Relaxed point defects in ZnAl6As4Se4 (Pm)

Each is one defect in a periodic cell, named by the atoms that it adds and removes. Nearby atoms may have rearranged, and its site needn't be the most stable one. Unless it was free, the lattice is the bulk crystal's, which may come from another functional.

Be in place of one Al atom (Al23As16BeSe16Zn4, charge +1), relaxed in HSE06:
60
Lattice="-6.8386 -7.9092 6.5041 6.8386 -7.9092 -6.5041 6.8509 -7.9092 6.5171" pbc="T T T"
As 5.718 -7.948 -4.041
Al 4.558 -9.962 -3.288
Al 4.532 -5.969 -3.277
As 4.484 -13.139 -0.882
As 4.484 -10.576 -0.882
As 11.391 -13.854 -0.814
Se 0.988 -11.864 -0.787
As 1.225 -7.959 -0.81
As 4.535 -5.922 -0.845
Se 1.143 -3.956 -0.799
Se 7.927 -11.865 -0.699
Al 9.15 -13.817 0.037
Al 2.275 -13.745 0.023
Al 2.273 -9.98 0.023
Al 2.291 -5.953 0.032
Zn 5.847 -7.728 0.071
Be 5.98 -11.867 0.266
Se -1.074 -3.955 2.347
Se -1.179 -11.863 2.445
Se 5.735 -11.864 2.445
Se 2.243 -17.856 2.464
Se 9.099 -17.867 2.453
As 5.739 -15.803 2.463
Se 2.246 -13.774 2.456
Se 9.086 -13.792 2.48
Se 2.245 -9.956 2.457
As -1.12 -7.87 2.466
As 5.742 -7.928 2.463
Se 2.242 -5.872 2.464
Al 1.18 -15.818 3.238
Al 4.556 -13.816 3.231
Al 4.555 -9.911 3.231
Al -2.308 -9.85 3.227
Al 1.181 -7.911 3.238
Al -2.281 -5.856 3.218
Al 4.536 -17.773 3.267
Al 8.046 -15.832 3.272
Al 4.535 -5.959 3.265
As 4.552 -17.786 5.693
As 1.212 -15.846 5.669
As 4.583 -13.838 5.658
Se 1.136 -11.865 5.736
As -2.304 -9.909 5.659
As 4.584 -9.891 5.657
As -5.609 -7.859 5.693
As 1.212 -7.884 5.669
Al 5.679 -11.864 6.444
Al 5.574 -19.775 6.53
Al 2.311 -17.822 6.542
Zn 5.736 -15.817 6.51
Al 2.335 -13.856 6.518
Al -1.158 -11.869 6.52
Al -4.548 -9.868 6.536
Al 2.336 -9.874 6.517
Zn 5.739 -7.912 6.508
Zn -0.986 -8.114 6.58
Se 2.247 -17.848 8.984
Se 2.26 -13.769 8.957
Se -1.167 -11.866 8.95
Al 1.211 -15.807 9.775

Be in place of one Al atom (Al23As16BeSe16Zn4, atomic moments summing to 0.6 μB), relaxed in HSE06:
60
Lattice="-6.8386 -7.9092 6.5041 6.8386 -7.9092 -6.5041 6.8509 -7.9092 6.5171" pbc="T T T"
As 5.732 -7.923 -4.077
Al 4.531 -5.966 -3.276
Al 4.549 -9.88 -3.23
As 11.382 -13.821 -0.823
As 4.599 -13.591 -0.803
Se 1.102 -11.863 -0.765
As 4.599 -10.136 -0.803
As 1.182 -7.926 -0.823
As 4.555 -5.93 -0.838
Se 1.114 -3.954 -0.771
Se 7.859 -11.863 -0.705
Zn 5.699 -15.743 -0.03
Al 2.333 -13.831 0.01
Al 9.118 -13.802 0.009
Al 2.333 -9.894 0.01
Zn 5.699 -7.983 -0.03
Al 2.297 -5.948 0.015
Be 5.778 -11.863 0.119
As 5.738 -15.802 2.421
Se -1.175 -11.864 2.434
Se 5.673 -11.864 2.362
As -1.108 -7.895 2.427
As 5.736 -7.924 2.421
Se -1.156 -3.952 2.423
Se 2.245 -17.849 2.454
Se 9.102 -17.844 2.464
Se 2.249 -13.793 2.451
Se 9.088 -13.785 2.463
Se 2.25 -9.931 2.451
Se 2.246 -5.879 2.454
Al 4.561 -13.822 3.229
Al -2.307 -9.853 3.228
Al 4.562 -9.905 3.23
Al 4.541 -17.756 3.254
Al 1.179 -15.816 3.26
Al 8.025 -15.814 3.259
Al 1.177 -7.911 3.26
Al 4.542 -5.968 3.255
Al -2.289 -5.935 3.273
As 4.544 -17.814 5.681
As 1.173 -15.833 5.691
As 4.57 -13.819 5.662
As -2.283 -9.887 5.666
As 4.57 -9.907 5.662
As -5.656 -7.891 5.681
As 1.172 -7.893 5.691
Se 1.136 -11.863 5.754
Al 5.651 -19.772 6.508
Al 2.28 -17.833 6.513
Zn 5.706 -15.82 6.486
Al 2.326 -13.867 6.528
Al -1.154 -11.863 6.526
Al 5.658 -11.863 6.512
Al -4.542 -9.869 6.52
Al 2.326 -9.859 6.528
Zn 5.706 -7.906 6.486
Se 2.251 -17.848 8.966
Se 2.265 -13.793 8.968
Se -1.168 -11.862 8.953
Al 1.184 -15.821 9.763

Be in place of one Al atom (Al23As16BeSe16Zn4, charge -1), relaxed in HSE06:
60
Lattice="-6.8386 -7.9092 6.5041 6.8386 -7.9092 -6.5041 6.8509 -7.9092 6.5171" pbc="T T T"
As 5.731 -7.922 -4.078
Al 4.54 -5.965 -3.257
Al 4.563 -9.873 -3.182
As 11.374 -13.814 -0.814
As 4.632 -13.674 -0.777
Se 1.119 -11.863 -0.754
As 4.632 -10.051 -0.775
As 1.179 -7.928 -0.824
As 4.563 -5.919 -0.827
Se 1.119 -3.954 -0.759
Se 7.827 -11.862 -0.684
Zn 5.662 -7.973 -0.05
Al 2.37 -13.844 -0.006
Al 9.095 -13.8 0.002
Be 5.656 -11.863 0.028
Al 2.37 -9.883 -0.006
Al 2.306 -5.953 0.009
Se 5.631 -11.861 2.307
As 5.741 -15.815 2.418
Se 2.261 -13.802 2.446
Se -1.178 -11.862 2.432
Se 2.26 -9.926 2.446
As -1.105 -7.895 2.426
As 5.742 -7.912 2.418
Se -1.175 -3.954 2.423
Se 2.255 -17.844 2.455
Se 9.123 -17.833 2.468
Se 9.099 -13.792 2.464
Se 2.254 -5.881 2.454
Al 4.574 -13.823 3.219
Al -2.299 -9.851 3.246
Al 4.572 -9.901 3.219
Al 4.55 -17.758 3.263
Al 1.179 -15.813 3.26
Al 8.022 -15.817 3.26
Al 1.181 -7.914 3.26
Al 4.549 -5.971 3.263
Al -2.277 -5.945 3.32
As 4.536 -17.821 5.69
As 1.167 -15.822 5.691
As 4.574 -13.816 5.657
As -2.276 -9.896 5.676
As 4.574 -9.91 5.658
As -5.659 -7.889 5.679
As 1.167 -7.904 5.691
Se 1.137 -11.865 5.773
Al 5.666 -19.772 6.508
Al 2.257 -17.834 6.507
Zn 5.7 -15.821 6.485
Al 2.331 -13.872 6.529
Al -1.179 -11.862 6.508
Al 5.657 -11.863 6.518
Al -4.533 -9.864 6.513
Al 2.329 -9.855 6.527
Zn 5.7 -7.905 6.484
Zn -1.176 -7.842 6.454
Se -1.177 -11.865 8.945
Se 2.259 -17.846 8.969
Se 2.283 -13.8 8.973
Al 1.185 -15.819 9.763
